Relaxed structures from a DFT study of interstitial H near the interface of SiO2 on Si(001) under 1.5% biaxial tension

They can include metastable forms and reference structures, such as a clean host or a free molecule. Learned potentials proposed many of the starting structures, and made any amorphous part.

A periodic cell (H7O69Si133, charge +1), relaxed in r2SCAN:
209
Lattice="11.0519 0 0 0 11.0519 0 0.5807 0.1501 29.684" pbc="T T T"
O 8.441 2.753 0.245
O 2.85 8.324 0.151
Si 4.449 4.186 0.626
Si 1.688 7.223 0.586
Si 3.975 9.456 0.608
Si 1.303 1.285 0.684
Si 7.35 1.611 0.743
Si 7.576 7.51 0.732
Si 9.286 9.254 0.694
Si 9.561 3.827 0.826
Si 2.864 5.516 1.825
Si 2.858 0.03 1.941
Si 8.438 5.612 1.926
Si 0.087 8.344 1.924
Si 5.664 8.339 1.895
Si 5.753 2.825 2.019
Si 8.418 11.02 2.038
Si 0.048 2.654 2.131
Si 4.291 6.881 3.22
Si 4.28 1.414 3.268
Si 1.505 4.153 3.264
Si 7.074 4.242 3.346
Si 9.854 6.905 3.313
Si 1.469 9.711 3.305
Si 6.946 9.721 3.345
Si 9.773 1.289 3.456
Si 2.896 2.789 4.624
Si 2.893 8.284 4.581
Si 8.399 8.299 4.621
Si 5.6 0.044 4.681
Si 8.414 2.788 4.677
Si 0.166 5.536 4.654
Si 5.638 5.561 4.667
Si 0.136 11.018 4.748
Si 1.523 1.394 6.004
Si 6.989 1.433 6.001
Si 4.263 4.166 6
Si 9.81 4.173 5.991
Si 1.54 6.92 5.992
Si 7.03 6.94 6.004
Si 9.78 9.642 6.028
Si 4.237 9.672 5.989
Si 0.17 2.82 7.326
Si 8.416 5.541 7.336
Si 8.35 11.039 7.313
Si 5.635 2.799 7.363
Si 2.903 5.544 7.366
Si 5.641 8.315 7.352
Si 11.172 8.262 7.352
Si 2.888 11.066 7.355
Si 9.572 1.614 8.5
Si 4.272 1.396 8.689
Si 1.533 4.152 8.729
Si 7.014 4.195 8.699
Si 4.292 6.919 8.727
Si 9.812 6.881 8.7
Si 1.551 9.615 8.682
Si 7.006 9.691 8.729
H 10.464 0.72 9.478
Si 8.414 8.262 10.012
Si 2.932 2.767 10.062
Si 8.353 2.839 10.1
Si 5.672 5.55 10.077
Si 11.192 5.511 10.057
Si 2.912 8.284 10.085
Si 5.623 11.093 10.055
Si 0.365 10.804 10.314
Si 6.981 1.407 11.425
Si 4.32 4.146 11.428
Si 9.833 4.151 11.434
Si 1.533 6.863 11.407
Si 7.073 6.91 11.429
Si 9.754 9.567 11.442
Si 4.266 9.723 11.421
Si 1.613 1.389 11.47
Si 11.223 2.739 12.742
Si 5.671 8.336 12.698
Si 8.347 11.011 12.684
Si 2.958 5.523 12.765
Si 8.456 5.527 12.812
Si 11.152 8.169 12.751
Si 5.664 2.81 12.866
Si 2.935 11.066 12.877
Si 9.753 1.321 13.932
Si 1.466 9.56 14.026
Si 1.591 4.113 14.09
Si 4.343 6.985 14.069
Si 7.001 9.665 14.112
Si 7.085 4.21 14.223
Si 9.82 6.866 14.228
Si 4.301 1.436 14.274
Si 11.051 10.907 15.243
Si 8.53 2.704 15.39
Si 2.869 8.271 15.4
Si 11.284 5.44 15.47
Si 5.84 5.835 15.505
Si 8.395 8.319 15.488
Si 5.695 11.058 15.539
Si 3.098 3.027 15.615
O 1.071 0.903 15.912
Si 10.287 3.666 16.647
Si 4.275 4.702 16.723
Si 4.1 9.75 16.724
Si 9.543 9.902 16.749
Si 7.408 1.156 16.772
Si 1.823 6.635 16.766
Si 0.851 2.014 17.074
O 2.364 2.626 17.077
Si 7.024 7.231 17.07
O 3.058 5.677 17.283
O 8.492 11.067 17.271
H 3.194 10.682 17.455
O 6.881 2.045 18.035
O 5.104 4.043 17.959
H 9.879 4.043 18.015
O 1.054 7.283 18.048
O 10.146 9.105 18.047
Si 5.501 8.655 18.198
O 0.361 1.187 18.371
Si 6.424 3.459 18.689
O 7.655 4.531 18.674
O 9.673 6.545 18.752
Si 10.748 7.776 18.778
Si 8.098 6.096 18.929
O 6.112 9.95 19.025
O 4.912 7.624 19.336
Si 11.146 1.202 19.967
O 5.965 3.157 20.19
O 9.548 1.146 20.298
O 11.16 8.24 20.27
O 0.768 2.565 20.489
O 7.82 6.366 20.515
Si 5.81 10.528 20.521
O 4.854 0.777 20.567
O 0.737 10.882 20.569
O 3.37 2.909 20.785
Si 4.69 7.78 20.945
Si 4.851 2.335 21.025
O 1.75 4.978 21.102
O 7.231 10.981 21.118
O 3.159 7.344 21.248
Si 11.116 9.554 21.225
Si 1.905 3.354 21.328
O 5.054 9.325 21.323
Si 8.773 0.242 21.417
O 9.555 9.879 21.523
O 5.647 6.803 21.798
Si 2.437 6.119 22.034
Si 7.127 6.182 21.978
O 7.073 4.624 22.445
O 5.338 2.537 22.557
O 0.833 9.229 22.6
O 8.854 1.041 22.808
O 3.587 5.311 22.84
O 1.641 2.905 22.852
O 1.399 6.723 23.113
O 7.879 7.037 23.131
Si 6.309 3.536 23.392
H 2.077 3.368 23.576
Si 0.719 8.062 23.714
O 10.233 7.739 24.011
O 7.316 2.597 24.247
Si 8.223 1.249 24.271
O 5.406 4.386 24.434
Si 4.016 5.196 24.383
Si 8.763 7.305 24.462
O 7.359 10.964 24.664
O 2.799 4.333 25.038
O 4.179 6.665 25.027
O 1.421 8.545 25.076
O 9.477 1.495 25.267
O 8.854 5.904 25.292
O 8.16 8.516 25.379
O 5.628 8.905 25.427
H 2.867 10.602 25.431
Si 7.052 9.684 25.63
O 0.812 2.756 25.862
Si 4.706 7.746 26.116
Si 2.24 9.471 26.123
Si 2.092 3.638 26.315
Si 10.376 2.28 26.352
O 9.578 3.659 26.722
Si 9.142 5.231 26.737
O 3.414 8.507 26.752
O 3.214 2.698 27.004
O 5.441 4.179 27.128
O 7.031 10.335 27.128
O 5.567 6.878 27.204
O 1.222 10.077 27.245
O 1.668 4.833 27.308
O 5.443 1.464 27.445
O 10.357 6.085 27.429
O 10.63 1.185 27.54
O 7.765 5.364 27.578
Si 4.664 2.863 27.694
Si 6.17 5.482 27.788
Si 6.246 0.243 28.168
Si 11.277 10.903 28.223
Si 0.614 5.593 28.258
O 10.142 9.886 28.811
O 1.427 6.804 28.968
H 7.863 7.416 28.985
O 5.197 10.358 28.985
O 7.323 0.957 29.143
O 4.477 3.176 29.28
O 11.119 4.512 29.323
H 2.419 2.345 29.353
O 5.874 5.419 29.392
O 1.009 0.301 29.568

A periodic cell (H7O69Si133, net moment 1 μB), relaxed in r2SCAN:
209
Lattice="11.0519 0 0 0 11.0519 0 0.5807 0.1501 29.684" pbc="T T T"
O 2.848 8.324 0.149
O 8.436 2.755 0.248
Si 4.447 4.186 0.637
Si 1.686 7.224 0.596
Si 3.973 9.455 0.618
Si 1.3 1.286 0.69
Si 7.574 7.512 0.74
Si 9.284 9.256 0.701
Si 7.347 1.612 0.755
Si 9.557 3.828 0.837
Si 2.862 5.516 1.834
Si 2.853 0.031 1.946
Si 8.437 5.615 1.936
Si 0.085 8.35 1.928
Si 5.663 8.341 1.904
Si 5.747 2.826 2.03
Si 8.416 11.02 2.046
Si 0.045 2.653 2.137
Si 4.289 6.883 3.231
Si 4.267 1.416 3.275
Si 1.5 4.155 3.272
Si 9.851 6.917 3.321
Si 1.465 9.714 3.316
Si 7.071 4.243 3.356
Si 6.942 9.726 3.355
Si 9.769 1.292 3.466
Si 2.886 2.789 4.637
Si 2.892 8.286 4.592
Si 8.398 8.308 4.634
Si 5.592 0.05 4.683
Si 8.411 2.79 4.686
Si 0.159 5.543 4.655
Si 5.636 5.563 4.677
Si 0.133 11.02 4.761
Si 1.516 1.397 6.024
Si 6.987 1.427 6.002
Si 4.261 4.164 6.008
Si 9.818 4.173 5.991
Si 1.54 6.916 5.999
Si 7.032 6.941 6.014
Si 9.776 9.649 6.047
Si 4.24 9.671 5.996
Si 0.147 2.822 7.329
Si 8.419 5.535 7.337
Si 8.346 11.061 7.315
Si 5.64 2.797 7.364
Si 2.903 5.54 7.373
Si 5.644 8.315 7.359
Si 11.18 8.264 7.354
Si 2.885 11.058 7.358
Si 9.544 1.641 8.507
Si 4.271 1.393 8.687
Si 1.53 4.142 8.725
Si 7.017 4.192 8.702
Si 4.297 6.913 8.733
Si 9.815 6.882 8.698
Si 1.566 9.599 8.688
Si 7.015 9.694 8.725
H 10.483 0.696 9.434
Si 8.422 8.268 10.009
Si 5.627 11.091 10.05
Si 2.927 2.759 10.059
Si 8.346 2.846 10.089
Si 5.676 5.546 10.064
Si 11.194 5.506 10.052
Si 2.917 8.278 10.073
Si 0.401 10.767 10.305
Si 6.986 1.411 11.418
Si 4.322 4.141 11.415
Si 9.83 4.145 11.425
Si 1.534 6.864 11.399
Si 7.078 6.909 11.415
Si 9.78 9.562 11.43
Si 4.264 9.721 11.412
Si 1.616 1.362 11.457
Si 11.232 2.729 12.716
Si 2.959 5.516 12.749
Si 11.15 8.166 12.743
Si 5.675 8.335 12.681
Si 8.358 11.004 12.659
Si 8.461 5.526 12.798
Si 5.663 2.806 12.854
Si 2.938 11.069 12.869
Si 9.763 1.313 13.912
Si 1.472 9.553 14.012
Si 1.596 4.1 14.071
Si 4.348 6.981 14.051
Si 7.012 9.661 14.093
Si 7.091 4.204 14.206
Si 9.83 6.856 14.219
Si 4.309 1.427 14.267
Si 11.058 10.898 15.226
Si 8.538 2.695 15.371
Si 2.873 8.264 15.386
Si 11.29 5.427 15.457
Si 5.843 5.827 15.488
Si 8.401 8.312 15.473
Si 5.709 11.053 15.525
Si 3.103 3.018 15.6
O 1.075 0.886 15.916
Si 10.292 3.656 16.633
Si 4.279 4.695 16.704
Si 1.829 6.624 16.75
Si 4.11 9.744 16.706
Si 9.548 9.895 16.73
Si 7.42 1.149 16.756
Si 0.855 2.01 17.062
O 2.368 2.62 17.068
Si 7.027 7.226 17.054
O 3.065 5.669 17.277
O 8.505 11.063 17.267
H 3.209 10.673 17.449
O 5.108 4.037 17.948
O 6.893 2.039 18.025
H 9.884 4.029 18.004
O 1.06 7.27 18.038
O 10.154 9.1 18.037
Si 5.506 8.647 18.181
O 0.373 1.194 18.374
Si 6.429 3.453 18.67
O 7.659 4.527 18.674
O 9.676 6.541 18.749
Si 10.754 7.769 18.76
Si 8.098 6.095 18.913
O 6.119 9.937 19.022
O 4.912 7.622 19.33
Si 11.147 1.2 19.962
O 5.968 3.149 20.175
O 9.548 1.142 20.294
O 11.167 8.233 20.257
O 0.762 2.558 20.508
O 7.821 6.366 20.506
Si 5.81 10.521 20.509
O 4.853 0.77 20.558
O 0.735 10.879 20.567
O 3.371 2.904 20.777
Si 4.691 7.777 20.934
Si 4.854 2.33 21.009
O 1.752 4.973 21.103
O 7.227 10.982 21.117
O 3.16 7.341 21.247
Si 11.114 9.545 21.209
Si 1.909 3.349 21.328
O 5.053 9.322 21.32
Si 8.773 0.234 21.407
O 9.55 9.868 21.506
O 5.648 6.802 21.793
Si 2.438 6.117 22.031
Si 7.129 6.182 21.966
O 7.073 4.623 22.437
O 5.338 2.535 22.543
O 0.825 9.225 22.591
O 8.861 1.022 22.805
O 3.587 5.311 22.841
O 1.661 2.905 22.858
O 1.397 6.721 23.107
O 7.88 7.033 23.126
Si 6.309 3.532 23.379
H 2.099 3.374 23.576
Si 0.715 8.061 23.707
O 10.23 7.737 24.011
O 7.319 2.592 24.229
Si 8.226 1.245 24.264
O 5.407 4.378 24.427
Si 4.019 5.194 24.383
Si 8.759 7.302 24.459
O 7.359 10.964 24.666
O 2.801 4.337 25.043
O 4.189 6.664 25.023
O 1.421 8.547 25.066
O 9.48 1.499 25.258
O 8.851 5.903 25.291
O 8.156 8.516 25.374
O 5.627 8.907 25.433
H 2.868 10.598 25.436
Si 7.051 9.686 25.636
O 0.812 2.759 25.862
Si 4.707 7.744 26.12
Si 2.235 9.467 26.124
Si 10.376 2.28 26.35
Si 2.093 3.639 26.32
O 9.575 3.658 26.715
Si 9.142 5.232 26.738
O 3.408 8.498 26.748
O 3.216 2.697 27.001
O 5.442 4.177 27.126
O 7.031 10.338 27.13
O 5.567 6.874 27.205
O 1.212 10.072 27.238
O 1.667 4.833 27.312
O 5.442 1.462 27.448
O 10.361 6.085 27.422
O 10.627 1.181 27.531
O 7.764 5.364 27.575
Si 4.665 2.863 27.7
Si 6.17 5.479 27.794
Si 6.245 0.243 28.179
Si 11.272 10.901 28.225
Si 0.612 5.593 28.267
O 10.136 9.889 28.81
O 1.426 6.803 28.973
H 7.86 7.419 28.991
O 5.196 10.354 28.986
O 7.322 0.962 29.146
O 4.474 3.18 29.28
O 11.106 4.509 29.319
H 2.415 2.347 29.357
O 5.874 5.415 29.394
O 1.012 0.305 29.557

A periodic cell (H7O69Si133, charge -1), relaxed in r2SCAN:
209
Lattice="11.0519 0 0 0 11.0519 0 0.5807 0.1501 29.684" pbc="T T T"
O 2.842 8.328 0.169
O 8.437 2.753 0.268
Si 1.684 7.226 0.628
Si 3.968 9.46 0.647
Si 1.306 1.292 0.722
Si 4.451 4.191 0.664
Si 9.281 9.256 0.729
Si 7.345 1.614 0.786
Si 7.573 7.518 0.764
Si 9.556 3.827 0.864
Si 2.862 5.515 1.86
Si 5.659 8.345 1.927
Si 2.852 0.032 1.982
Si 8.439 5.621 1.956
Si 0.074 8.342 1.959
Si 5.752 2.835 2.06
Si 8.414 11.021 2.073
Si 0.042 2.65 2.166
Si 4.279 1.419 3.309
Si 1.501 4.151 3.303
Si 4.286 6.887 3.252
Si 1.44 9.719 3.336
Si 7.072 4.267 3.38
Si 9.851 6.901 3.363
Si 6.938 9.726 3.38
Si 9.762 1.291 3.497
Si 2.871 8.289 4.587
Si 5.606 0.055 4.713
Si 2.889 2.789 4.662
Si 8.408 2.806 4.697
Si 0.158 5.519 4.702
Si 5.633 5.577 4.703
Si 8.394 8.301 4.655
Si 0.119 11.018 4.792
Si 1.509 1.4 6.044
Si 7.008 1.443 6.025
Si 9.823 4.136 6.047
Si 4.265 4.172 6.03
Si 1.545 6.915 6.015
Si 7.033 6.946 6.049
Si 4.211 9.678 5.979
Si 9.758 9.637 6.077
Si 8.405 0.076 7.333
Si 5.58 8.324 7.322
Si 5.639 2.797 7.374
Si 11.189 2.761 7.398
Si 2.905 5.544 7.385
Si 8.421 5.523 7.351
Si 11.185 8.266 7.359
Si 2.874 11.056 7.361
Si 6.744 9.976 8.52
Si 4.228 1.427 8.685
Si 1.54 4.13 8.73
Si 7.048 4.156 8.718
Si 9.895 6.8 8.684
Si 4.284 6.93 8.747
Si 1.494 9.665 8.706
Si 9.794 1.383 8.751
H 7.691 8.944 9.358
Si 5.545 0.125 10.074
Si 2.907 2.775 10.057
Si 8.412 2.775 10.08
Si 5.686 5.535 10.055
Si 11.222 5.466 10.057
Si 2.879 8.308 10.065
Si 11.184 11.032 10.056
Si 8.689 7.994 10.222
Si 1.545 1.36 11.388
Si 6.98 1.425 11.423
Si 4.317 4.146 11.407
Si 9.823 4.139 11.43
Si 1.528 6.866 11.397
Si 9.83 9.633 11.418
Si 4.244 9.728 11.404
Si 7.073 6.844 11.467
Si 8.336 10.994 12.637
Si 11.23 2.73 12.704
Si 2.963 5.526 12.734
Si 11.156 8.196 12.722
Si 5.671 8.341 12.654
Si 5.652 2.818 12.845
Si 8.457 5.5 12.822
Si 2.889 11.078 12.818
Si 9.754 1.304 13.888
Si 4.353 6.985 14.034
Si 1.475 9.557 14.01
Si 1.595 4.106 14.052
Si 6.998 9.661 14.078
Si 4.275 1.43 14.226
Si 7.084 4.187 14.222
Si 9.826 6.875 14.192
Si 11.042 10.897 15.21
Si 8.536 2.677 15.357
Si 11.291 5.445 15.424
Si 2.885 8.27 15.373
Si 5.837 5.827 15.479
Si 8.39 8.309 15.456
Si 5.689 11.062 15.494
Si 3.095 3.023 15.579
O 1.052 0.878 15.924
Si 10.284 3.672 16.599
Si 7.408 1.147 16.738
Si 4.27 4.696 16.689
Si 1.828 6.63 16.727
Si 4.112 9.749 16.7
Si 9.529 9.892 16.711
Si 0.842 2.025 17.044
Si 7.021 7.225 17.046
O 2.359 2.622 17.051
O 3.055 5.668 17.269
O 8.477 11.049 17.263
H 3.21 10.67 17.452
O 5.098 4.043 17.943
O 6.881 2.038 18.013
H 9.876 4.046 17.97
O 1.053 7.274 18.021
O 10.14 9.102 18.024
Si 5.507 8.652 18.175
O 11.408 1.233 18.375
Si 6.42 3.453 18.656
O 7.651 4.526 18.679
Si 10.748 7.772 18.739
O 9.672 6.542 18.751
Si 8.092 6.097 18.905
O 6.124 9.935 19.032
O 4.911 7.63 19.332
Si 11.136 1.215 19.959
O 5.96 3.147 20.165
O 11.166 8.238 20.239
O 9.539 1.156 20.306
O 0.754 2.562 20.532
O 7.821 6.366 20.506
Si 5.808 10.522 20.511
O 4.846 0.769 20.562
O 0.723 10.886 20.552
O 3.366 2.904 20.788
Si 4.694 7.781 20.934
Si 4.852 2.331 21.004
O 1.751 4.974 21.121
O 7.219 10.991 21.131
Si 11.106 9.548 21.189
Si 1.907 3.35 21.342
O 3.165 7.342 21.255
O 5.052 9.325 21.328
Si 8.768 0.236 21.411
O 9.542 9.867 21.491
O 5.65 6.806 21.798
Si 2.439 6.123 22.042
Si 7.132 6.185 21.965
O 7.072 4.626 22.44
O 5.341 2.537 22.539
O 0.816 9.231 22.575
O 8.866 1.007 22.819
O 1.666 2.908 22.875
O 3.583 5.317 22.858
O 1.395 6.733 23.113
O 7.884 7.03 23.132
Si 6.309 3.533 23.378
H 2.104 3.38 23.592
Si 0.713 8.078 23.702
O 10.229 7.755 24.017
O 7.321 2.592 24.225
Si 8.228 1.244 24.275
O 5.405 4.373 24.43
Si 4.021 5.194 24.398
Si 8.76 7.308 24.466
O 7.358 10.969 24.686
O 4.196 6.663 25.036
O 2.802 4.34 25.06
O 1.425 8.576 25.054
O 9.482 1.507 25.267
O 8.864 5.912 25.301
O 8.15 8.519 25.381
O 5.623 8.912 25.453
H 2.879 10.61 25.464
Si 7.048 9.69 25.658
O 0.815 2.762 25.882
Si 4.704 7.745 26.137
Si 2.233 9.477 26.135
Si 2.095 3.644 26.343
Si 10.376 2.283 26.367
O 9.574 3.663 26.723
Si 9.146 5.239 26.752
O 3.397 8.494 26.753
O 3.22 2.703 27.018
O 5.444 4.181 27.137
O 5.563 6.877 27.222
O 1.202 10.075 27.242
O 7.028 10.342 27.151
O 1.667 4.838 27.33
O 10.366 6.086 27.438
O 10.622 1.18 27.542
O 5.443 1.464 27.463
O 7.763 5.373 27.577
Si 4.67 2.866 27.721
Si 6.17 5.482 27.813
Si 6.241 0.246 28.206
Si 11.275 10.905 28.247
Si 0.612 5.592 28.294
O 10.143 9.894 28.836
O 1.427 6.801 28.997
H 7.858 7.427 29.014
O 5.188 10.357 29.005
O 7.317 0.968 29.168
O 4.485 3.186 29.297
O 11.1 4.502 29.332
H 2.427 2.361 29.398
O 5.878 5.416 29.41
O 1.034 0.318 29.558

A periodic cell (H7O69Si133, net moment 1 μB), relaxed in r2SCAN:
209
Lattice="11.0519 0 0 0 11.0519 0 0.5807 0.1501 29.684" pbc="T T T"
O 2.842 8.328 0.16
O 8.438 2.754 0.256
Si 4.446 4.188 0.644
Si 1.683 7.225 0.606
Si 3.968 9.46 0.627
Si 1.302 1.29 0.701
Si 7.57 7.516 0.742
Si 9.279 9.256 0.707
Si 7.345 1.614 0.762
Si 9.558 3.828 0.843
Si 2.86 5.516 1.842
Si 8.436 5.62 1.935
Si 0.074 8.342 1.938
Si 5.659 8.343 1.908
Si 2.854 0.034 1.961
Si 5.75 2.832 2.038
Si 0.044 2.653 2.148
Si 8.414 11.022 2.053
Si 4.285 6.887 3.233
Si 4.28 1.418 3.29
Si 1.501 4.153 3.285
Si 9.851 6.9 3.339
Si 1.444 9.719 3.312
Si 7.072 4.26 3.357
Si 6.94 9.724 3.36
Si 9.764 1.292 3.475
Si 2.891 2.789 4.646
Si 2.867 8.288 4.572
Si 8.395 8.302 4.638
Si 5.609 0.053 4.701
Si 8.411 2.809 4.683
Si 0.157 5.522 4.687
Si 5.635 5.572 4.685
Si 0.123 11.019 4.774
Si 1.51 1.403 6.028
Si 7.009 1.45 6.01
Si 9.82 4.143 6.034
Si 4.266 4.171 6.015
Si 1.539 6.919 6.003
Si 7.034 6.945 6.029
Si 4.204 9.68 5.964
Si 9.761 9.638 6.058
Si 8.411 0.076 7.326
Si 5.579 8.318 7.311
Si 5.639 2.8 7.371
Si 11.19 2.765 7.391
Si 2.902 5.545 7.378
Si 8.418 5.526 7.352
Si 11.185 8.271 7.361
Si 2.871 11.059 7.356
Si 6.754 9.964 8.503
Si 4.227 1.431 8.683
Si 9.797 1.387 8.747
Si 1.541 4.13 8.726
Si 7.048 4.155 8.718
Si 9.892 6.805 8.691
Si 4.283 6.929 8.741
Si 1.498 9.667 8.706
H 7.688 8.938 9.358
Si 5.551 0.119 10.071
Si 2.907 2.775 10.067
Si 8.415 2.777 10.087
Si 5.685 5.533 10.066
Si 11.227 5.466 10.067
Si 2.881 8.308 10.072
Si 11.189 11.035 10.066
Si 8.677 8.004 10.241
Si 1.549 1.361 11.403
Si 6.986 1.422 11.425
Si 4.318 4.145 11.42
Si 9.827 4.136 11.441
Si 1.532 6.868 11.405
Si 9.832 9.638 11.429
Si 4.25 9.723 11.41
Si 7.068 6.843 11.482
Si 11.232 2.73 12.727
Si 11.164 8.197 12.741
Si 5.673 8.341 12.679
Si 8.336 10.994 12.661
Si 2.961 5.526 12.755
Si 8.459 5.492 12.842
Si 2.897 11.075 12.834
Si 5.657 2.811 12.86
Si 9.752 1.308 13.909
Si 1.48 9.559 14.028
Si 1.593 4.109 14.075
Si 4.351 6.984 14.056
Si 7 9.66 14.101
Si 4.279 1.429 14.244
Si 7.082 4.184 14.241
Si 9.827 6.877 14.208
Si 11.046 10.899 15.231
Si 8.535 2.68 15.385
Si 11.288 5.446 15.45
Si 2.882 8.269 15.396
Si 5.84 5.828 15.5
Si 8.394 8.312 15.476
Si 5.688 11.061 15.518
Si 3.096 3.023 15.599
O 1.057 0.896 15.917
Si 10.286 3.671 16.627
Si 4.272 4.696 16.711
Si 4.11 9.748 16.719
Si 9.536 9.894 16.735
Si 7.407 1.146 16.762
Si 1.826 6.63 16.752
Si 0.845 2.022 17.062
O 2.362 2.622 17.067
Si 7.025 7.226 17.063
O 3.055 5.668 17.282
O 8.479 11.049 17.275
H 3.205 10.673 17.461
O 6.879 2.037 18.03
O 5.101 4.039 17.956
H 9.878 4.046 17.996
O 1.055 7.276 18.04
O 10.143 9.099 18.041
Si 5.51 8.654 18.192
O 11.406 1.209 18.373
Si 6.422 3.453 18.676
O 7.654 4.526 18.679
O 9.674 6.54 18.757
Si 10.749 7.771 18.764
Si 8.096 6.094 18.921
O 6.122 9.943 19.034
O 4.916 7.627 19.34
Si 11.14 1.21 19.963
O 5.964 3.151 20.182
O 9.543 1.156 20.306
O 11.163 8.238 20.259
O 0.762 2.567 20.506
O 7.82 6.365 20.513
Si 5.809 10.528 20.52
O 4.848 0.774 20.567
O 0.728 10.886 20.561
O 3.369 2.911 20.789
Si 4.694 7.782 20.944
Si 4.851 2.334 21.018
O 1.75 4.979 21.111
O 7.223 10.994 21.13
Si 11.109 9.553 21.208
Si 1.905 3.355 21.333
O 3.163 7.346 21.254
O 5.055 9.326 21.331
Si 8.77 0.242 21.417
O 9.545 9.875 21.505
O 5.649 6.806 21.803
Si 2.438 6.124 22.038
Si 7.13 6.184 21.975
O 7.074 4.625 22.445
O 5.338 2.538 22.551
O 0.82 9.234 22.59
O 8.863 1.024 22.818
O 3.584 5.315 22.849
O 1.648 2.907 22.861
O 1.396 6.731 23.112
O 7.885 7.034 23.132
Si 6.309 3.535 23.387
H 2.088 3.367 23.583
Si 0.716 8.072 23.71
O 10.232 7.748 24.021
O 7.318 2.595 24.238
Si 8.224 1.247 24.275
O 5.406 4.382 24.433
Si 4.017 5.195 24.39
Si 8.761 7.307 24.467
O 7.355 10.967 24.676
O 2.801 4.334 25.048
O 4.183 6.665 25.033
O 1.425 8.563 25.065
O 9.476 1.499 25.272
O 8.857 5.908 25.299
O 8.153 8.518 25.381
O 5.623 8.908 25.439
H 2.876 10.609 25.45
Si 7.048 9.687 25.644
O 0.811 2.76 25.869
Si 4.703 7.745 26.127
Si 2.237 9.477 26.13
Si 2.091 3.641 26.327
Si 10.374 2.282 26.361
O 9.575 3.662 26.724
Si 9.141 5.235 26.746
O 3.405 8.502 26.755
O 3.212 2.7 27.012
O 5.437 4.18 27.132
O 7.026 10.338 27.139
O 5.564 6.877 27.212
O 1.212 10.079 27.245
O 1.663 4.838 27.313
O 10.357 6.087 27.438
O 10.628 1.186 27.544
O 5.439 1.464 27.453
O 7.76 5.366 27.579
Si 4.662 2.865 27.707
Si 6.166 5.482 27.8
Si 6.24 0.246 28.186
Si 11.275 10.905 28.236
Si 0.611 5.593 28.275
O 10.14 9.891 28.819
O 1.426 6.802 28.981
H 7.856 7.424 28.993
O 5.189 10.359 28.994
O 7.316 0.965 29.153
O 4.476 3.18 29.288
O 11.111 4.505 29.327
H 2.415 2.352 29.368
O 5.871 5.418 29.4
O 1.018 0.306 29.567
